Relaxed structures from a DFT study of these cases:
- dicarbonyl(cyclopentadienyl)(ethyl)ruthenium adsorbed on a full inhibitor layer of bis(dimethylamino)dimethylsilane (bound by SiMe2(NMe2)2 → SiC6H17N2* + ½ H2; 1.9 per nm²) on bare Ru(0001)
- the reaction RuCpEt(CO)2 → C9H9O2Ru* + H* (by C-H scission; RuCpEt(CO)2 = dicarbonyl(cyclopentadienyl)(ethyl)ruthenium) at a full inhibitor layer of bis(dimethylamino)dimethylsilane (bound by SiMe2(NMe2)2 → SiC6H17N2* + ½ H2; 1.9 per nm²) on bare Ru(0001)
- the reaction RuCpEt(CO)2 → Ru(C5H5)Et(CO)* + CO* (RuCpEt(CO)2 = dicarbonyl(cyclopentadienyl)(ethyl)ruthenium) at a full inhibitor layer of bis(dimethylamino)dimethylsilane (bound by SiMe2(NMe2)2 → SiC6H17N2* + ½ H2; 1.9 per nm²) on bare Ru(0001)
- the reaction [C6H17N2Si]* + RuCpEt(CO)2 → [C6H17N2Si]Ru(C5H5)Et(CO)* + CO (RuCpEt(CO)2 = dicarbonyl(cyclopentadienyl)(ethyl)ruthenium) at a full inhibitor layer of bis(dimethylamino)dimethylsilane (bound by SiMe2(NMe2)2 → SiC6H17N2* + ½ H2; 1.9 per nm²) on bare Ru(0001)
- dicarbonyl(cyclopentadienyl)(ethyl)ruthenium adsorbed on a full inhibitor layer of bis(dimethylamino)dimethylsilane (bound by SiMe2(NMe2)2 → SiC6H17N2* + ½ H2; 1.9 per nm²), less one molecule per cell, on bare Ru(0001)
- the reaction RuCpEt(CO)2 → Ru(C5H5)Et(CO)* + CO* (RuCpEt(CO)2 = dicarbonyl(cyclopentadienyl)(ethyl)ruthenium) at a full inhibitor layer of bis(dimethylamino)dimethylsilane (bound by SiMe2(NMe2)2 → SiC6H17N2* + ½ H2; 1.9 per nm²), less one molecule per cell, on bare Ru(0001)

They can include metastable forms and reference structures, such as a clean host or a free molecule. Learned potentials proposed many of the starting structures, and made any amorphous part.

A slab (C27H61N6O2Ru101Si3), relaxed in r2SCAN+rVV10 with the first 50 atoms held:
200
Lattice="13.485 0 0 -6.7425 11.6784 0 0 0 30" pbc="T T F"
Ru 0 1.557 6
Ru 2.697 1.557 6
Ru 5.394 1.557 6
Ru 8.091 1.557 6
Ru 10.788 1.557 6
Ru -1.349 3.893 6
Ru 1.348 3.893 6
Ru 4.045 3.893 6
Ru 6.742 3.893 6
Ru 9.439 3.893 6
Ru -2.697 6.229 6
Ru 0 6.229 6
Ru 2.697 6.229 6
Ru 5.394 6.229 6
Ru 8.091 6.229 6
Ru -4.046 8.564 6
Ru -1.349 8.564 6
Ru 1.348 8.564 6
Ru 4.045 8.564 6
Ru 6.742 8.564 6
Ru -5.394 10.9 6
Ru -2.697 10.9 6
Ru 0 10.9 6
Ru 2.697 10.9 6
Ru 5.394 10.9 6
Ru 1.348 0.779 8.126
Ru 4.045 0.779 8.126
Ru 6.742 0.779 8.126
Ru 9.439 0.779 8.126
Ru 12.136 0.779 8.126
Ru 0 3.114 8.126
Ru 2.697 3.114 8.126
Ru 5.394 3.114 8.126
Ru 8.091 3.114 8.126
Ru 10.788 3.114 8.126
Ru -1.349 5.45 8.126
Ru 1.348 5.45 8.126
Ru 4.045 5.45 8.126
Ru 6.742 5.45 8.126
Ru 9.439 5.45 8.126
Ru -2.697 7.786 8.126
Ru 0 7.786 8.126
Ru 2.697 7.786 8.126
Ru 5.394 7.786 8.126
Ru 8.091 7.786 8.126
Ru -4.046 10.121 8.126
Ru -1.349 10.121 8.126
Ru 1.348 10.121 8.126
Ru 4.045 10.121 8.126
Ru 6.742 10.121 8.126
Ru 2.692 1.556 10.248
Ru 5.395 1.56 10.25
Ru 8.086 1.554 10.24
Ru 2.705 6.221 10.25
Ru 8.086 6.225 10.248
Ru -1.35 8.584 10.213
Ru -5.399 10.907 10.238
Ru 2.697 10.9 10.245
Ru 5.393 10.903 10.247
Ru -0.009 1.562 10.272
Ru 10.801 1.558 10.252
Ru -1.341 3.88 10.253
Ru 1.346 3.888 10.261
Ru 4.059 3.891 10.259
Ru 6.731 3.9 10.272
Ru 9.444 3.89 10.251
Ru -2.702 6.226 10.252
Ru 0.003 6.232 10.254
Ru 5.398 6.219 10.252
Ru -4.05 8.564 10.252
Ru 1.346 8.561 10.261
Ru 4.042 8.566 10.257
Ru 6.742 8.568 10.251
Ru -2.683 10.901 10.254
Ru -0.013 10.895 10.254
Ru 4.043 0.745 12.29
Ru 6.745 0.736 12.289
Ru 1.392 0.771 12.285
Ru 9.396 0.766 12.266
Ru 2.684 3.092 12.275
Ru 8.1 3.102 12.266
Ru 10.74 3.12 12.347
Ru -1.355 5.44 12.276
Ru 1.353 5.474 12.276
Ru 9.443 5.467 12.279
Ru -2.715 7.787 12.318
Ru -0.001 7.786 12.324
Ru 2.683 7.795 12.295
Ru 5.383 7.825 12.274
Ru 8.112 7.819 12.278
Ru -4.089 10.149 12.289
Ru 1.382 10.134 12.306
Ru 4.03 10.083 12.286
Ru 6.761 10.1 12.284
Ru 12.134 0.738 12.37
Ru 0.022 3.132 12.406
Ru 5.412 3.088 12.377
Ru 4.018 5.465 12.353
Ru 6.774 5.488 12.378
Ru -1.352 10.117 12.415
C -1.42 8.646 13.979
H -2.362 7.94 14.114
H -0.534 7.882 14.129
C 10.446 3.079 14.481
C 3.863 5.575 14.503
N 12.072 0.599 14.634
H 3.391 2.805 14.642
H -1.299 5.084 14.578
N 6.793 5.733 14.648
H 5.688 7.571 14.601
H 9.945 0.397 14.725
N 5.475 3.06 14.65
N -0.139 3.294 14.727
H 7.459 7.737 14.667
H 4.108 10.55 14.698
H 0.669 0.205 14.807
H 4.322 1.313 14.831
H 9.555 2.523 14.789
H 7.549 2.622 14.764
H 0.448 5.32 14.809
H 8.876 5.933 14.824
H 3.798 6.615 14.844
H 1.579 9.906 14.781
H 6.372 10.464 14.842
H 6.472 1.236 14.877
H 10.349 4.091 14.882
H 2.954 5.086 14.863
C 6.605 7.148 15.03
H -3.755 10.236 14.951
H 1.456 1.957 15.102
C 4.262 2.368 15.122
H 8.283 4.29 15.078
C -0.407 4.699 15.097
C 4.107 11.578 15.091
C 6.605 2.281 15.184
Si 11.925 2.303 15.178
Si 5.359 4.786 15.172
C 6.462 11.504 15.184
H 1.832 3.669 15.283
C 8.068 5.333 15.267
C 1.076 2.909 15.463
H 1.488 7.586 15.594
H 0.628 11.146 15.624
Si -1.346 9.125 15.806
C 1.168 10.209 15.768
H 2.871 0.054 15.874
C -3.532 10.691 15.925
H 6.554 7.257 16.123
H 4.157 2.425 16.216
H -0.566 4.805 16.182
N -2.107 10.631 16.207
H 4.08 11.521 16.189
H 6.644 2.324 16.283
N 0.302 9.195 16.335
H 6.457 11.51 16.284
H 8.054 5.516 16.351
H -1.895 6.743 16.423
H 2.027 10.382 16.427
H 0.897 2.859 16.546
C 1.026 7.946 16.529
H -3.281 7.809 16.559
O 4.426 8.704 16.601
C -2.204 7.741 16.742
H -4.138 10.183 16.696
H 0.362 7.169 16.911
C 11.878 2.239 17.069
C 5.424 4.764 17.06
H 1.831 8.086 17.259
H 10.902 1.855 17.377
H 5.452 5.792 17.432
H 4.585 0.593 17.51
H -0.846 1.615 17.542
H -1.521 3.246 17.488
H 6.281 4.237 17.487
H 4.517 4.313 17.469
C -1.799 11.236 17.493
C 4.24 9.26 17.594
H -0.722 11.245 17.665
H -2.045 7.822 17.821
H 8.896 0.482 17.917
H -2.278 10.714 18.339
H 3.497 6.855 18.643
H 1 9.862 18.702
C 2.308 11.673 18.868
Ru 3.973 10.111 19.21
C 5.771 10.523 19.249
C 1.695 10.448 19.289
O 6.89 10.803 19.259
C 3.45 7.093 19.707
H 5.443 7.891 19.824
C 9.885 0.45 19.914
H 10.492 1.342 19.896
H 2.414 7.359 19.93
C 4.428 8.193 20.086
H 3.675 6.169 20.253
C 2.145 10.173 20.603
C 3.051 11.195 20.997
H 4.417 8.376 21.163
H 1.878 9.311 21.194
H 3.555 11.271 21.947

A slab (C27H61N6O2Ru101Si3), relaxed in r2SCAN+rVV10 with the first 50 atoms held:
200
Lattice="13.485 0 0 -6.7425 11.6784 0 0 0 30" pbc="T T F"
Ru 0 1.557 6
Ru 2.697 1.557 6
Ru 5.394 1.557 6
Ru 8.091 1.557 6
Ru 10.788 1.557 6
Ru -1.349 3.893 6
Ru 1.348 3.893 6
Ru 4.045 3.893 6
Ru 6.742 3.893 6
Ru 9.439 3.893 6
Ru -2.697 6.229 6
Ru 0 6.229 6
Ru 2.697 6.229 6
Ru 5.394 6.229 6
Ru 8.091 6.229 6
Ru -4.046 8.564 6
Ru -1.349 8.564 6
Ru 1.348 8.564 6
Ru 4.045 8.564 6
Ru 6.742 8.564 6
Ru -5.394 10.9 6
Ru -2.697 10.9 6
Ru 0 10.9 6
Ru 2.697 10.9 6
Ru 5.394 10.9 6
Ru 1.348 0.779 8.126
Ru 4.045 0.779 8.126
Ru 6.742 0.779 8.126
Ru 9.439 0.779 8.126
Ru 12.136 0.779 8.126
Ru 0 3.114 8.126
Ru 2.697 3.114 8.126
Ru 5.394 3.114 8.126
Ru 8.091 3.114 8.126
Ru 10.788 3.114 8.126
Ru -1.349 5.45 8.126
Ru 1.348 5.45 8.126
Ru 4.045 5.45 8.126
Ru 6.742 5.45 8.126
Ru 9.439 5.45 8.126
Ru -2.697 7.786 8.126
Ru 0 7.786 8.126
Ru 2.697 7.786 8.126
Ru 5.394 7.786 8.126
Ru 8.091 7.786 8.126
Ru -4.046 10.121 8.126
Ru -1.349 10.121 8.126
Ru 1.348 10.121 8.126
Ru 4.045 10.121 8.126
Ru 6.742 10.121 8.126
Ru 2.692 1.556 10.248
Ru 5.395 1.56 10.25
Ru 8.087 1.554 10.24
Ru 2.706 6.221 10.25
Ru 8.086 6.225 10.248
Ru -1.35 8.584 10.213
Ru -5.399 10.907 10.238
Ru 2.698 10.9 10.245
Ru 5.393 10.903 10.247
Ru -0.009 1.562 10.271
Ru 10.801 1.559 10.253
Ru -1.342 3.88 10.253
Ru 1.346 3.888 10.26
Ru 4.059 3.891 10.26
Ru 6.731 3.9 10.273
Ru 9.444 3.89 10.252
Ru -2.702 6.226 10.252
Ru 0.004 6.232 10.254
Ru 5.398 6.218 10.252
Ru -4.049 8.564 10.252
Ru 1.347 8.561 10.261
Ru 4.042 8.566 10.257
Ru 6.742 8.568 10.251
Ru -2.683 10.901 10.254
Ru -0.013 10.895 10.254
Ru 4.043 0.746 12.29
Ru 6.745 0.735 12.288
Ru 1.393 0.771 12.285
Ru 9.396 0.766 12.266
Ru 2.684 3.092 12.275
Ru 8.1 3.103 12.266
Ru 10.74 3.12 12.349
Ru -1.355 5.44 12.277
Ru 1.354 5.474 12.275
Ru 9.443 5.467 12.279
Ru -2.715 7.787 12.318
Ru -0.001 7.786 12.323
Ru 2.684 7.795 12.295
Ru 5.383 7.825 12.275
Ru 8.113 7.819 12.277
Ru -4.089 10.148 12.289
Ru 1.383 10.134 12.306
Ru 4.03 10.084 12.286
Ru 6.762 10.1 12.284
Ru 12.135 0.738 12.37
Ru 0.021 3.132 12.403
Ru 5.411 3.088 12.378
Ru 4.018 5.464 12.354
Ru 6.775 5.488 12.379
Ru -1.352 10.117 12.414
C -1.418 8.644 13.979
H -2.362 7.94 14.116
H -0.534 7.877 14.126
C 10.45 3.075 14.487
C 3.865 5.574 14.504
N 12.077 0.6 14.633
H -1.305 5.084 14.566
N 6.793 5.74 14.649
H 5.677 7.572 14.593
H 9.951 0.394 14.715
H 7.568 2.655 14.737
H 3.407 2.777 14.671
N 5.488 3.063 14.651
N -0.136 3.3 14.716
H 7.447 7.749 14.664
H 4.117 10.549 14.701
H 0.674 0.208 14.81
H 4.362 1.3 14.847
H 9.562 2.516 14.796
H 0.441 5.33 14.793
H 8.875 5.954 14.83
H 3.801 6.615 14.844
H 1.579 9.907 14.756
H 6.38 10.465 14.839
H 6.514 1.253 14.865
H 10.348 4.087 14.888
H 2.958 5.087 14.869
C 6.595 7.155 15.026
H -3.747 10.233 14.956
H 1.448 1.956 15.12
C 4.291 2.355 15.139
H 8.292 4.31 15.098
C -0.41 4.705 15.083
C 4.112 11.579 15.088
C 6.635 2.3 15.17
Si 11.934 2.304 15.178
H 1.85 3.668 15.207
Si 5.362 4.788 15.174
C 6.467 11.505 15.184
C 8.069 5.353 15.276
C 1.088 2.93 15.443
H 1.491 7.58 15.573
H 0.637 11.146 15.61
C 1.178 10.209 15.748
Si -1.333 9.123 15.804
H 2.884 0.051 15.878
C -3.52 10.688 15.929
H 6.539 7.269 16.118
H 4.203 2.41 16.235
H -0.568 4.812 16.168
N -2.094 10.629 16.207
H 4.08 11.528 16.186
H 6.689 2.344 16.269
N 0.318 9.195 16.323
H 6.46 11.509 16.284
H 8.049 5.544 16.358
H -1.876 6.741 16.426
H 2.044 10.38 16.397
H 0.931 2.935 16.53
C 1.047 7.948 16.513
H -3.262 7.807 16.573
C -2.184 7.739 16.748
O 4.496 8.751 16.688
H -4.124 10.182 16.702
H 0.392 7.174 16.916
C 11.914 2.242 17.068
C 5.423 4.767 17.061
H 1.867 8.096 17.226
H 10.971 1.796 17.395
H 5.468 5.795 17.433
H 4.586 0.584 17.516
H -0.763 1.669 17.53
H -1.542 3.253 17.483
H 6.269 4.226 17.492
H 4.507 4.332 17.468
C -1.78 11.234 17.49
H -0.702 11.265 17.647
C 4.269 9.33 17.66
H 8.883 0.535 17.841
H -2.017 7.82 17.826
H -2.235 10.701 18.342
H 0.988 9.912 18.625
H 3.575 6.934 18.747
C 9.007 0.068 18.806
Ru 3.934 10.219 19.243
C 1.652 10.519 19.227
C 5.72 10.673 19.333
O 6.829 10.989 19.375
C 3.469 7.203 19.8
C 9.79 0.555 19.877
H 10.386 1.455 19.867
H 2.417 7.45 19.962
H 5.434 8.058 19.987
C 4.4 8.338 20.192
H 3.686 6.301 20.385
C 2.053 10.276 20.563
C 2.928 11.318 20.972
H 1.774 9.421 21.158
H 4.333 8.552 21.262
H 3.392 11.42 21.94

A slab (C27H61N6O2Ru101Si3), relaxed in r2SCAN+rVV10 with the first 50 atoms held:
200
Lattice="13.485 0 0 -6.7425 11.6784 0 0 0 30" pbc="T T F"
Ru 0 1.557 6
Ru 2.697 1.557 6
Ru 5.394 1.557 6
Ru 8.091 1.557 6
Ru 10.788 1.557 6
Ru -1.349 3.893 6
Ru 1.348 3.893 6
Ru 4.045 3.893 6
Ru 6.742 3.893 6
Ru 9.439 3.893 6
Ru -2.697 6.229 6
Ru 0 6.229 6
Ru 2.697 6.229 6
Ru 5.394 6.229 6
Ru 8.091 6.229 6
Ru -4.046 8.564 6
Ru -1.349 8.564 6
Ru 1.348 8.564 6
Ru 4.045 8.564 6
Ru 6.742 8.564 6
Ru -5.394 10.9 6
Ru -2.697 10.9 6
Ru 0 10.9 6
Ru 2.697 10.9 6
Ru 5.394 10.9 6
Ru 1.348 0.779 8.126
Ru 4.045 0.779 8.126
Ru 6.742 0.779 8.126
Ru 9.439 0.779 8.126
Ru 12.136 0.779 8.126
Ru 0 3.114 8.126
Ru 2.697 3.114 8.126
Ru 5.394 3.114 8.126
Ru 8.091 3.114 8.126
Ru 10.788 3.114 8.126
Ru -1.349 5.45 8.126
Ru 1.348 5.45 8.126
Ru 4.045 5.45 8.126
Ru 6.742 5.45 8.126
Ru 9.439 5.45 8.126
Ru -2.697 7.786 8.126
Ru 0 7.786 8.126
Ru 2.697 7.786 8.126
Ru 5.394 7.786 8.126
Ru 8.091 7.786 8.126
Ru -4.046 10.121 8.126
Ru -1.349 10.121 8.126
Ru 1.348 10.121 8.126
Ru 4.045 10.121 8.126
Ru 6.742 10.121 8.126
Ru 2.692 1.561 10.245
Ru 5.394 1.558 10.24
Ru 8.087 1.559 10.238
Ru 10.801 1.56 10.241
Ru 2.701 6.231 10.248
Ru 5.394 6.224 10.245
Ru -4.033 8.557 10.222
Ru -1.354 8.56 10.239
Ru 4.05 8.561 10.231
Ru -5.399 10.908 10.242
Ru 5.396 10.905 10.247
Ru -0.01 1.561 10.27
Ru -1.342 3.883 10.254
Ru 1.348 3.882 10.258
Ru 4.06 3.897 10.26
Ru 6.733 3.9 10.269
Ru 9.445 3.889 10.25
Ru -2.695 6.237 10.253
Ru 0 6.237 10.252
Ru 8.088 6.23 10.276
Ru 1.353 8.556 10.261
Ru 6.749 8.564 10.254
Ru -2.701 10.907 10.255
Ru 0.006 10.892 10.261
Ru 2.69 10.883 10.251
Ru 1.379 0.771 12.281
Ru 4.019 0.786 12.275
Ru 6.771 0.75 12.269
Ru 9.404 0.758 12.257
Ru 2.697 3.088 12.269
Ru 8.106 3.121 12.266
Ru 10.754 3.129 12.331
Ru 1.342 5.448 12.272
Ru 4.014 5.447 12.346
Ru 9.442 5.441 12.282
Ru -1.361 5.499 12.284
Ru 5.365 7.807 12.286
Ru 8.128 7.817 12.305
Ru -4.053 10.141 12.314
Ru 1.351 10.147 12.33
Ru 4.041 10.088 12.274
Ru 6.715 10.114 12.277
Ru -1.338 10.153 12.305
Ru 12.111 0.746 12.358
Ru 0.024 3.108 12.387
Ru 5.41 3.071 12.365
Ru 6.745 5.48 12.38
Ru -2.689 7.79 12.401
Ru -0.022 7.757 12.39
Ru 2.688 7.8 12.4
C 1.362 7.969 13.871
C -3.859 8.605 14.03
H -4.065 9.758 14.147
H 8.59 8.155 14.197
H -1.722 10.68 14.206
C 10.502 3.227 14.461
C 3.746 5.265 14.478
H 5.237 7.341 14.519
H 9.772 0.608 14.581
N 11.913 0.634 14.591
H 7.689 2.842 14.555
N 5.579 2.934 14.615
H -0.996 5.041 14.603
N 6.625 5.709 14.649
H 3.809 10.688 14.633
H 6.885 1.283 14.717
N -0.04 3.148 14.681
H 2.922 4.584 14.698
H 0.46 0.094 14.847
H 4.628 1.068 14.763
H 9.59 2.745 14.821
H 10.477 4.26 14.819
H 0.757 5.109 14.839
H 6.927 7.803 14.83
H -0.63 9.364 14.843
H 6.061 10.426 14.803
H 1.481 1.682 14.905
H 3.546 2.446 14.894
H 8.678 6.12 14.854
H 3.459 6.221 14.932
C 10.618 0.043 14.999
C 6.85 2.334 15.037
C 6.162 7.062 15.048
C -0.152 4.558 15.102
O 1.219 7.969 15.094
C -1.24 10.216 15.133
C 4.523 2.075 15.178
Si 11.92 2.335 15.154
H 8.242 4.465 15.246
Si 5.298 4.622 15.167
C 6.216 11.449 15.169
H 1.934 3.326 15.336
C 7.918 5.494 15.33
C 1.132 2.594 15.386
H -1.193 7.044 15.538
H -0.571 10.993 15.504
H -2.603 6.01 15.84
Si -3.172 8.428 15.801
H -5.378 10.037 15.991
H 1.547 10.427 16.018
H 10.521 0.014 16.09
H 6.983 2.37 16.129
C -2.118 6.948 16.111
H 5.95 7.105 16.122
N -2.221 9.85 16.11
H -0.295 4.632 16.186
H 4.605 2.011 16.271
H 6.153 11.422 16.263
H 0.922 2.411 16.448
H 7.853 5.769 16.388
H -3.404 11.607 16.46
O 4.781 9.2 16.627
C 3.709 8.733 16.688
N -4.48 8.396 16.921
H 6.996 9.035 16.929
C 8.007 9.444 16.901
C 11.86 2.276 17.039
C 5.395 4.55 17.05
C 1.379 10.055 17.035
C -2.692 10.927 16.956
Ru 2.098 8.058 17.07
H -1.861 6.924 17.172
H 0.298 9.951 17.166
H 10.867 1.937 17.347
H -1.838 11.526 17.291
H 6.32 4.108 17.429
H 2.405 5.02 17.419
H -0.896 1.623 17.521
H -1.498 3.278 17.46
H 4.563 3.975 17.463
H 5.317 5.555 17.466
H -0.12 5.935 17.604
H -5.377 10.131 17.756
H -3.182 10.518 17.839
H 8.302 0.37 17.895
C 2.083 5.904 17.946
C 0.743 6.375 18.072
H -3.881 6.739 18.066
C 8.933 7.595 18.121
C 1.931 11.026 18.064
H 3.024 11.071 18.056
H 7.913 7.212 18.264
C 2.902 6.819 18.665
H 3.969 6.744 18.809
C 0.719 7.535 18.864
H -4.298 8.172 19.024
H -0.156 8.12 19.106
H 1.634 10.75 19.079
C 2.068 7.846 19.228
H 2.392 8.633 19.89

A slab (C27H61N6O2Ru101Si3), relaxed in r2SCAN+rVV10 with the first 50 atoms held:
200
Lattice="13.485 0 0 -6.7425 11.6784 0 0 0 30" pbc="T T F"
Ru 0 1.557 6
Ru 2.697 1.557 6
Ru 5.394 1.557 6
Ru 8.091 1.557 6
Ru 10.788 1.557 6
Ru -1.349 3.893 6
Ru 1.348 3.893 6
Ru 4.045 3.893 6
Ru 6.742 3.893 6
Ru 9.439 3.893 6
Ru -2.697 6.229 6
Ru 0 6.229 6
Ru 2.697 6.229 6
Ru 5.394 6.229 6
Ru 8.091 6.229 6
Ru -4.046 8.564 6
Ru -1.349 8.564 6
Ru 1.348 8.564 6
Ru 4.045 8.564 6
Ru 6.742 8.564 6
Ru -5.394 10.9 6
Ru -2.697 10.9 6
Ru 0 10.9 6
Ru 2.697 10.9 6
Ru 5.394 10.9 6
Ru 1.348 0.779 8.126
Ru 4.045 0.779 8.126
Ru 6.742 0.779 8.126
Ru 9.439 0.779 8.126
Ru 12.136 0.779 8.126
Ru 0 3.114 8.126
Ru 2.697 3.114 8.126
Ru 5.394 3.114 8.126
Ru 8.091 3.114 8.126
Ru 10.788 3.114 8.126
Ru -1.349 5.45 8.126
Ru 1.348 5.45 8.126
Ru 4.045 5.45 8.126
Ru 6.742 5.45 8.126
Ru 9.439 5.45 8.126
Ru -2.697 7.786 8.126
Ru 0 7.786 8.126
Ru 2.697 7.786 8.126
Ru 5.394 7.786 8.126
Ru 8.091 7.786 8.126
Ru -4.046 10.121 8.126
Ru -1.349 10.121 8.126
Ru 1.348 10.121 8.126
Ru 4.045 10.121 8.126
Ru 6.742 10.121 8.126
Ru 2.692 1.561 10.248
Ru 5.394 1.56 10.242
Ru 8.083 1.557 10.236
Ru 10.802 1.563 10.242
Ru 2.704 6.224 10.225
Ru 5.396 6.22 10.24
Ru -4.03 8.556 10.223
Ru -5.393 10.905 10.244
Ru 0.002 10.907 10.223
Ru 2.696 10.885 10.236
Ru -0.008 1.561 10.271
Ru -1.338 3.883 10.257
Ru 1.345 3.889 10.256
Ru 4.061 3.894 10.256
Ru 6.735 3.901 10.273
Ru 9.448 3.892 10.252
Ru -2.697 6.233 10.252
Ru -0.002 6.235 10.264
Ru 8.087 6.228 10.279
Ru -1.349 8.563 10.26
Ru 1.353 8.564 10.258
Ru 4.038 8.562 10.25
Ru 6.75 8.564 10.255
Ru -2.699 10.904 10.26
Ru 5.401 10.906 10.254
Ru 6.777 0.746 12.269
Ru 1.38 0.766 12.281
Ru 4.026 0.782 12.279
Ru 9.405 0.765 12.255
Ru 2.707 3.088 12.266
Ru 8.108 3.117 12.268
Ru 10.763 3.13 12.333
Ru 4.005 5.447 12.321
Ru 9.438 5.44 12.288
Ru -1.354 5.497 12.285
Ru 1.329 5.486 12.276
Ru -0.025 7.754 12.314
Ru 5.384 7.803 12.285
Ru 8.127 7.817 12.307
Ru -4.039 10.138 12.322
Ru -1.322 10.144 12.305
Ru 4.063 10.095 12.279
Ru 6.722 10.116 12.278
Ru 12.115 0.75 12.365
Ru 0.035 3.106 12.394
Ru 5.414 3.067 12.367
Ru 6.737 5.477 12.385
Ru -2.696 7.791 12.403
Ru 2.678 7.8 12.396
Ru 1.364 10.152 12.38
C 2.079 9 13.878
C -3.878 8.599 14.036
H 8.55 8.182 14.189
H -4.041 9.755 14.163
H -1.448 10.487 14.304
C 3.653 5.191 14.431
H 5.098 7.333 14.437
C 10.53 3.211 14.459
H 9.789 0.553 14.591
N 11.935 0.623 14.601
N 5.575 2.934 14.626
H 7.689 2.916 14.561
H 2.868 4.447 14.607
N 0.009 3.079 14.719
H -0.918 4.969 14.742
N 6.516 5.738 14.673
H 3.868 10.664 14.733
H 0.477 0.047 14.839
H 4.714 1.023 14.754
H 6.937 1.331 14.764
H 1.58 1.65 14.795
H 9.617 2.725 14.816
H 10.5 4.242 14.819
H 0.841 5.014 14.85
H 6.777 7.836 14.806
H 6.053 10.404 14.81
H 3.565 2.349 14.901
H 3.299 6.127 14.879
H 8.541 6.213 14.924
H -0.597 9.002 14.879
C 10.649 0.034 15.038
C 6.01 7.093 15.014
C 6.87 2.388 15.057
O 2.074 9.166 15.087
C 4.559 2.022 15.182
Si 11.94 2.318 15.173
C -0.052 4.475 15.182
Si 5.216 4.611 15.16
C -1.07 9.922 15.222
C 6.23 11.426 15.174
H 8.157 4.549 15.323
H -1.52 6.739 15.259
C 1.156 2.446 15.409
C 7.796 5.568 15.391
H 1.925 3.199 15.571
H -0.296 10.569 15.64
H -2.948 5.887 15.826
Si -3.21 8.341 15.801
H -5.377 10.012 15.935
C -2.307 6.748 16.015
H 10.553 0.066 16.129
H 7.003 2.454 16.148
H 0.424 6.756 16.147
H 5.737 7.173 16.076
N -2.122 9.654 16.154
H 4.644 1.951 16.274
H -0.111 4.539 16.276
H 6.18 11.407 16.269
H -3.27 11.459 16.333
H 0.877 2.052 16.394
H 7.697 5.851 16.445
H 1.635 11.291 16.453
N -4.512 8.391 16.919
H 6.972 9.052 16.895
C 7.99 9.447 16.86
C -2.591 10.805 16.904
C 5.24 4.558 17.046
H -1.858 6.646 17.003
C 11.846 2.273 17.056
H 2.751 5.804 17.071
C 0.877 7.019 17.089
Ru 2.287 8.829 17.203
H -1.734 11.41 17.219
H 10.804 2.113 17.344
H 4.389 3.986 17.425
C 1.553 10.818 17.439
H 12.437 1.497 17.548
H -1.346 3.235 17.483
H 6.146 4.11 17.462
H 5.152 5.564 17.464
C 2.138 6.553 17.544
C 3.963 9.445 17.516
H 0.484 10.703 17.648
H -5.402 10.156 17.698
H -3.122 10.476 17.798
H -0.584 8.496 17.881
O 5.016 9.805 17.873
C 0.351 7.968 17.997
H -3.891 6.793 18.132
C 8.919 7.649 18.158
H 7.902 7.274 18.337
H 9.983 0.18 18.353
C 8.916 0.015 18.515
H 8.435 1.002 18.569
C 2.44 7.3 18.725
C 1.336 8.175 19.018
H -4.297 8.269 19.027
H 3.327 7.194 19.332
H 2.077 11.236 19.503
H 1.237 8.802 19.891
